Relaxed crystal structures

POCl2F (P21/c), relaxed in r2SCAN+D4:
{"group": "P2_1/c", "cell": {"a": 9.332, "b": 5.555, "c": 9.073, "beta": 115.52}, "sites": [["P", "4e", 0.2223, 0.1378, 0.0544], ["O", "4e", 0.2087, 0.0361, 0.1956], ["Cl", "4e", 0.1977, 0.5962, 0.3812], ["Cl", "4e", 0.4241, 0.1882, 0.6054], ["F", "4e", 0.0968, 0.1686, 0.464]]}

PF5 (P63/mmc), relaxed in r2SCAN+D3:
{"group": "P6_3/mmc", "cell": {"a": 5.453, "c": 6.007}, "sites": [["P", "2c", "1/3", "2/3", 0.25], ["F", "4f", "1/3", "2/3", 0.5152], ["F", "6h", 0.1707, 0.3414, 0.25]]}
